Relaxed surfaces of Sc2RuGa (Fm-3m)

Miller indices refer to the conventional cell with roughly a = 6.5 Å. A slab's termination, or an adsorbate's site, needn't be the most stable one. Unless it was free, the lattice is the bulk crystal's, which may come from another functional.

A (110) slab (7 Ga, 7 Ru and 14 Sc atoms), relaxed in r2SCAN:
28
Lattice="4.6137 0 0 0 6.5247 0 0 0 28.7411" pbc="T T F"
Sc 2.307 1.68 7.37
Sc 2.307 4.845 7.37
Ga 0 0 7.475
Ru 0 3.262 7.745
Ru 2.307 0 9.674
Ga 2.307 3.262 9.691
Sc 0 1.636 9.781
Sc 0 4.888 9.781
Sc 2.307 1.63 12.049
Sc 2.307 4.895 12.049
Ga 0 0 12.09
Ru 0 3.262 12.094
Ru 2.307 0 14.371
Sc 0 1.634 14.371
Ga 2.307 3.262 14.371
Sc 0 4.891 14.371
Ru 0 3.262 16.647
Ga 0 0 16.651
Sc 2.307 1.63 16.692
Sc 2.307 4.895 16.692
Sc 0 1.636 18.96
Sc 0 4.888 18.96
Ru 2.307 0 19.067
Ga 2.307 3.262 19.05
Ru 0 3.262 20.996
Ga 0 0 21.266
Sc 2.307 1.68 21.371
Sc 2.307 4.845 21.371

A (111) slab (8 Ga, 8 Ru and 16 Sc atoms), relaxed in r2SCAN:
32
Lattice="4.6137 0 0 0 7.9911 0 0 0 29.9682" pbc="T T F"
Ga 0 0.035 7.718
Sc 2.307 6.513 8.33
Sc 0 2.787 8.361
Ru 2.307 1.273 9.35
Ru 0 5.377 9.483
Sc 2.307 3.971 10.179
Sc 0 0.016 10.36
Ga 0 2.709 11.138
Ga 2.307 6.597 11.209
Sc 2.307 1.337 12.124
Sc 0 5.315 12.201
Ru 0 0.001 13.127
Ru 2.307 3.989 13.091
Sc 0 2.673 14.019
Sc 2.307 6.649 14.048
Ga 2.307 1.342 14.931
Ga 0 5.318 15.037
Sc 0 0.01 15.92
Sc 2.307 3.986 15.949
Ru 2.307 6.658 16.841
Ru 0 2.67 16.877
Sc 2.307 1.344 17.768
Sc 0 5.322 17.844
Ga 0 0.062 18.759
Ga 2.307 3.95 18.831
Sc 2.307 6.644 19.609
Sc 0 2.688 19.789
Ru 2.307 1.282 20.485
Ru 0 5.387 20.618
Sc 0 0.146 21.638
Sc 2.307 3.872 21.607
Ga 2.307 6.625 22.25

A (331) slab (14 Ga, 14 Ru and 28 Sc atoms), relaxed in r2SCAN:
56
Lattice="9.2274 0 0 2.3068 10.0553 0 0 0 25.3781" pbc="T T F"
Ga 2.434 9.567 7.596
Sc 9.021 8.635 7.918
Sc 5.09 8.723 7.883
Ru 2.061 7.148 8.447
Sc 4.599 5.424 8.494
Sc 9.235 5.394 8.46
Ru 6.875 6.967 8.543
Ga 2.324 3.697 8.94
Ga 6.902 3.691 8.924
Sc 4.616 1.948 9.194
Sc 9.237 2.019 9.157
Ru 2.316 0.464 9.788
Ru 6.944 0.528 9.796
Sc 2.32 9.006 10.21
Sc 6.989 9.049 10.216
Ga 9.283 7.419 10.408
Ga 4.703 7.493 10.404
Sc 2.326 5.832 10.803
Sc 6.939 5.797 10.834
Ru 4.603 4.158 11.068
Ru 9.234 4.161 11.101
Sc 2.313 2.623 11.527
Sc 6.916 2.619 11.522
Ga 9.228 1.154 11.933
Ga 4.611 1.14 11.952
Sc 4.619 9.552 12.387
Sc 9.232 9.552 12.37
Ru 2.309 7.93 12.694
Ru 6.919 7.947 12.685
Sc 4.608 6.324 12.991
Sc 9.223 6.324 13.008
Ga 2.31 4.681 13.426
Ga 6.92 4.668 13.445
Sc 4.607 3.198 13.852
Sc 9.232 3.202 13.856
Ru 2.318 1.663 14.31
Ru 6.914 1.66 14.277
Sc 9.209 0.025 14.544
Sc 6.902 10.045 14.575
Ga 4.525 8.383 14.974
Ga 9.171 8.458 14.97
Sc 2.238 6.828 15.162
Sc 6.907 6.871 15.168
Ru 9.204 5.294 15.582
Ru 4.605 5.358 15.591
Sc 6.911 3.803 16.221
Sc 2.304 3.873 16.184
Ga 4.597 2.125 16.438
Ga 9.245 2.13 16.454
Ru 2.353 8.91 16.835
Sc 2.321 0.397 16.884
Sc 6.913 0.428 16.918
Ru 7.167 8.728 16.931
Sc 4.137 7.154 17.495
Sc 9.434 7.242 17.46
Ga 6.793 6.31 17.782

A (311) slab (14 Ga, 14 Ru and 28 Sc atoms), relaxed in r2SCAN:
56
Lattice="7.9911 0 0 2.6637 8.8345 0 0 0 28.671" pbc="T T F"
Ga 5.11 3.848 7.602
Sc 6.283 0.216 8.045
Ru 2.553 3.999 7.968
Sc 7.869 4.999 7.955
Ga 3.908 1.555 8.41
Sc 1.203 2.028 8.823
Sc 2.765 6.298 8.9
Ru 6.573 2.753 9.376
Ru 8.173 7.147 9.59
Sc 5.557 8.039 9.685
Sc 3.902 3.701 10.137
Ga 9.198 4.409 10.295
Ga 2.739 8.741 10.264
Sc 6.546 5.219 10.775
Sc 5.351 0.828 10.906
Ru 2.622 1.563 11.317
Ru 4.032 6.126 11.417
Sc 7.984 2.375 11.854
Sc 9.363 6.784 11.898
Ga 6.664 7.589 12.268
Ga 5.402 3.234 12.478
Sc 4.018 8.449 12.813
Sc 2.631 4.017 12.882
Ru 7.965 4.787 13.342
Ru 6.651 0.416 13.382
Sc 3.967 1.197 13.785
Sc 5.343 5.648 13.865
Ga 1.332 2.008 14.335
Ga 2.664 6.425 14.335
Sc 7.975 7.202 14.806
Sc 6.688 2.818 14.886
Ru 4.004 3.6 15.289
Ru 5.353 8.063 15.329
Sc 2.697 8.834 15.789
Sc 9.301 4.402 15.858
Ga 5.253 0.782 16.193
Ga 6.654 5.262 16.403
Sc 2.67 1.64 16.817
Sc 3.956 6.066 16.773
Ru 9.287 6.724 17.254
Ru 8.033 2.453 17.353
Sc 5.303 3.188 17.765
Sc 6.773 7.632 17.896
Ga 2.588 4.109 18.407
Ga 4.121 8.441 18.376
Sc 6.753 0.315 18.534
Sc 7.762 4.811 18.985
Ru 5.145 5.703 19.081
Ru 4.082 1.262 19.295
Sc 1.461 1.988 19.848
Sc 2.562 6.552 19.771
Ga 6.747 2.46 20.261
Sc 4.372 3.8 20.626
Ru 0.111 0.016 20.703
Sc 5.449 7.851 20.716
Ga 5.545 0.168 21.069
